Relaxed point defects in Mg2Pd6B (Fm-3m)

Each is one defect in a periodic cell, named by the atoms that it adds and removes. Nearby atoms may have rearranged, and its site needn't be the most stable one. Unless it was free, the lattice is the bulk crystal's, which may come from another functional.

One Mg vacancy (B6Mg11Pd36), relaxed in r2SCAN:
53
Lattice="8.0548 -4.0274 4.0274 8.0548 4.0274 -4.0274 -4.0274 4.0274 8.0548" pbc="T T T"
Mg 6.039 2.014 -2.014
Mg 10.068 2.017 -2.013
Pd 8.047 4.03 -1.958
B 0.011 0.019 0.014
Pd 2.069 0.002 0.002
Pd 14.047 0.011 0.004
Pd 4.026 1.957 -0.002
Pd 12.068 1.97 -0.001
Pd 8.061 2.061 -0.001
B 4.012 4.015 0.013
Pd 6.084 4.021 0.007
Mg 6.041 -1.999 2.029
Pd 4.025 0.004 1.959
Pd 12.077 -0.005 1.968
Mg 6.042 2.013 2.014
Mg 10.067 2.013 2.015
Pd 8.061 4.028 1.966
Mg 6.039 6.042 2.013
Pd 8.059 0 2.063
Pd 4.026 4.029 2.07
Pd 8.054 -1.955 4.031
Pd 1.955 0.008 4.019
B 4.01 0.013 4.015
Pd 6.082 0.005 4.023
Pd 10.014 -0.003 4.031
Pd -0.008 1.958 4.024
Pd 8.059 1.965 4.028
Pd 4.025 2.069 4.023
Pd 12.077 2.06 4.032
B 0.011 4.013 4.009
Pd 2.069 4.026 4.026
Pd 5.994 4.028 4.029
B 8.061 4.027 4.031
Pd 10.122 4.034 4.037
Pd 4.028 6 4.031
Mg 6.034 -2.012 6.039
Pd 8.054 -0.003 5.983
Mg 2.013 2.013 6.037
Mg 6.041 1.999 6.027
Mg 10.072 2.015 6.044
Pd 4.028 4.023 5.991
Pd 4.013 0.001 6.085
Pd 0.001 4.023 6.082
Pd 8.057 4.03 6.093
Pd 5.992 -0.004 8.044
Pd 8.064 2.056 8.048
Pd 6.095 4.017 8.048
Pd 4.029 1.962 8.052
Pd 0.001 2.064 8.059
Pd 1.967 4.026 8.055
B 4.033 4.024 8.055
Pd 4.036 0.007 10.026
Mg 6.044 2.011 10.067
